Relaxed structures from a DFT study of these cases:
- the B step (close-packed, with a triangular microfacet) on the (111) surface of NiSi2; fluorite structure, unreconstructed, terrace ending in a whole Si-Ni-Si layer, one layer high, from the vicinal (331) surface with terraces 7.7 Å wide
- the (331) surface of NiSi2; fluorite structure, unreconstructed, terrace ending in a whole Si-Ni-Si layer, vicinal to (111)

They can include metastable forms, forms that only their symmetry keeps from distorting, and reference structures, such as a clean host or a free molecule. Many lattices were held, and may come from another functional.

A slab (13 Ni and 26 Si atoms), relaxed in PBEsol:
39
Lattice="3.8125 0 0 1.9063 8.3092 0 0 0 27.5" pbc="T T F"
Si 3.813 7.698 6.134
Ni 1.906 6.428 6.452
Si 3.813 5.109 6.664
Si 3.813 2.674 7.203
Ni 1.906 1.315 7.519
Si 1.906 8.296 7.78
Si 1.906 5.604 8.507
Ni 3.813 4.323 8.934
Si 1.906 2.999 9.064
Si 1.906 0.43 9.661
Ni 1.906 7.421 10.001
Si 3.813 6.114 10.349
Si 3.813 3.458 11.019
Ni 1.906 2.137 11.259
Si 3.813 0.842 11.562
Si 1.906 6.562 12.19
Ni 3.813 5.248 12.541
Si 1.906 3.911 12.794
Si 1.906 1.305 13.429
Ni 0 0 13.75
Si 3.813 7.005 14.071
Si 3.813 4.398 14.706
Ni 1.906 3.061 14.959
Si 3.813 1.747 15.31
Si 1.906 7.468 15.938
Ni 3.813 6.172 16.241
Si 1.906 4.851 16.481
Si 1.906 2.195 17.151
Ni 3.813 0.888 17.499
Si 3.813 7.879 17.839
Si 3.813 5.31 18.436
Ni 1.906 3.986 18.566
Si 3.813 2.705 18.993
Si 3.813 0.013 19.72
Ni 3.813 6.994 19.981
Si 1.906 5.635 20.297
Si 1.906 3.2 20.836
Ni 3.813 1.881 21.048
Si 1.906 0.611 21.366

A slab (10 Ni and 20 Si atoms), relaxed in PBEsol:
30
Lattice="3.8125 0 0 1.9063 8.3092 0 0 0 23.8" pbc="T T F"
Si 0.953 4.031 6.139
Ni 2.859 2.758 6.472
Si 0.953 1.446 6.679
Si 2.859 7.324 7.199
Ni 4.766 5.967 7.503
Si 2.859 4.634 7.787
Si 2.859 1.932 8.525
Ni 0.953 0.65 8.953
Si 4.766 7.632 9.073
Si 4.766 5.066 9.645
Ni 2.859 3.757 10.008
Si 0.953 2.448 10.363
Si 2.859 8.072 11.031
Ni 4.766 6.742 11.265
Si 2.859 5.445 11.607
Si 2.859 2.864 12.193
Ni 0.953 1.567 12.535
Si 2.859 0.237 12.769
Si 4.766 5.861 13.437
Ni 2.859 4.552 13.792
Si 0.953 3.243 14.155
Si 0.953 0.677 14.727
Ni 4.766 7.66 14.847
Si 2.859 6.377 15.275
Si 2.859 3.675 16.013
Ni 0.953 2.342 16.297
Si 2.859 0.985 16.601
Si 4.766 6.863 17.121
Ni 2.859 5.551 17.328
Si 4.766 4.278 17.661

A slab (13 Ni and 28 Si atoms), relaxed in PBEsol:
41
Lattice="3.8125 0 0 1.9063 8.3092 0 0 0 28.7" pbc="T T F"
Si 1.906 2.036 5.998
Si 3.813 7.965 6.632
Ni 1.906 6.641 7.011
Si 3.813 5.295 7.177
Si 3.813 2.765 7.552
Ni 1.906 1.41 8.278
Si 3.813 0.074 8.449
Si 1.906 5.69 9.027
Ni 3.813 4.382 9.409
Si 1.906 3.109 9.731
Si 1.906 0.458 10.328
Ni 1.906 7.427 10.631
Si 3.813 6.123 10.919
Si 3.813 3.494 11.535
Ni 1.906 2.19 11.914
Si 3.813 0.87 12.172
Si 1.906 6.557 12.783
Ni 3.813 5.236 13.092
Si 1.906 3.933 13.435
Si 1.906 1.322 14.059
Ni 0 0 14.35
Si 3.813 6.987 14.641
Si 3.813 4.377 15.265
Ni 1.906 3.073 15.608
Si 3.813 1.752 15.917
Si 1.906 7.439 16.528
Ni 3.813 6.12 16.786
Si 1.906 4.815 17.165
Si 1.906 2.186 17.781
Ni 3.813 0.882 18.069
Si 3.813 7.851 18.372
Si 3.813 5.2 18.969
Ni 1.906 3.927 19.291
Si 3.813 2.619 19.673
Si 1.906 8.235 20.251
Ni 3.813 6.9 20.422
Si 1.906 5.544 21.148
Si 1.906 3.014 21.523
Ni 3.813 1.668 21.689
Si 1.906 0.344 22.068
Si 3.813 6.273 22.702

A slab (9 Ni and 20 Si atoms), relaxed in PBEsol:
29
Lattice="3.8125 0 0 1.9063 8.3092 0 0 0 23.8" pbc="T T F"
Si 1.906 8.163 5.995
Si 1.906 5.779 6.647
Ni 3.813 4.452 7.04
Si 1.906 3.113 7.225
Si 1.906 0.587 7.582
Ni 1.906 7.552 8.275
Si 3.813 6.205 8.472
Si 3.813 3.513 9.067
Ni 1.906 2.214 9.462
Si 3.813 0.931 9.749
Si 1.906 6.588 10.331
Ni 3.813 5.258 10.651
Si 1.906 3.952 10.986
Si 1.906 1.309 11.586
Ni 0 0 11.9
Si 3.813 7 12.214
Si 3.813 4.357 12.814
Ni 1.906 3.051 13.149
Si 3.813 1.721 13.469
Si 1.906 7.378 14.051
Ni 3.813 6.095 14.338
Si 1.906 4.796 14.733
Si 1.906 2.104 15.328
Ni 3.813 0.757 15.525
Si 3.813 7.723 16.218
Si 3.813 5.197 16.575
Ni 1.906 3.857 16.76
Si 3.813 2.53 17.153
Si 3.813 0.146 17.805

A slab (14 Ni and 26 Si atoms), relaxed in PBEsol:
40
Lattice="3.8125 0 0 1.9063 8.3092 0 0 0 28.1" pbc="T T F"
Ni 4.766 4.873 6.201
Si 2.859 3.603 6.297
Si 2.859 1.204 6.884
Ni 2.859 8.203 7.275
Si 4.766 6.817 7.427
Si 0.953 4.156 8.228
Ni 2.859 2.878 8.608
Si 0.953 1.555 8.756
Si 2.859 7.22 9.286
Ni 4.766 5.938 9.74
Si 2.859 4.641 10.033
Si 2.859 1.955 10.665
Ni 0.953 0.628 10.938
Si 4.766 7.648 11.263
Si 4.766 5.053 11.881
Ni 2.859 3.736 12.199
Si 0.953 2.402 12.472
Si 2.859 8.08 13.099
Ni 4.766 6.782 13.467
Si 2.859 5.46 13.755
Si 2.859 2.849 14.345
Ni 0.953 1.528 14.633
Si 2.859 0.229 15.001
Si 4.766 5.907 15.628
Ni 2.859 4.573 15.901
Si 0.953 3.256 16.219
Si 0.953 0.661 16.837
Ni 4.766 7.681 17.162
Si 2.859 6.354 17.435
Si 2.859 3.668 18.067
Ni 0.953 2.371 18.36
Si 2.859 1.089 18.814
Si 4.766 6.754 19.344
Ni 2.859 5.431 19.492
Si 0.953 4.153 19.872
Si 0.953 1.492 20.673
Ni 2.859 0.106 20.825
Si 2.859 7.105 21.216
Si 2.859 4.707 21.803
Ni 0.953 3.436 21.899

A slab (10 Ni and 18 Si atoms), relaxed in PBEsol:
28
Lattice="3.8125 0 0 1.9063 8.3092 0 0 0 23.1" pbc="T T F"
Ni 2.859 2.689 6.2
Si 0.953 1.43 6.31
Si 2.859 7.343 6.895
Ni 4.766 6.038 7.245
Si 2.859 4.652 7.394
Si 2.859 1.957 8.225
Ni 0.953 0.692 8.63
Si 4.766 7.677 8.754
Si 4.766 5.041 9.251
Ni 2.859 3.763 9.695
Si 0.953 2.477 10.039
Si 2.859 8.075 10.68
Ni 4.766 6.738 10.904
Si 2.859 5.451 11.244
Si 2.859 2.858 11.856
Ni 0.953 1.571 12.196
Si 2.859 0.234 12.42
Si 4.766 5.833 13.061
Ni 2.859 4.546 13.405
Si 0.953 3.268 13.849
Si 0.953 0.632 14.346
Ni 4.766 7.617 14.47
Si 2.859 6.352 14.875
Si 2.859 3.658 15.706
Ni 0.953 2.271 15.855
Si 2.859 0.966 16.205
Si 4.766 6.879 16.79
Ni 2.859 5.62 16.9
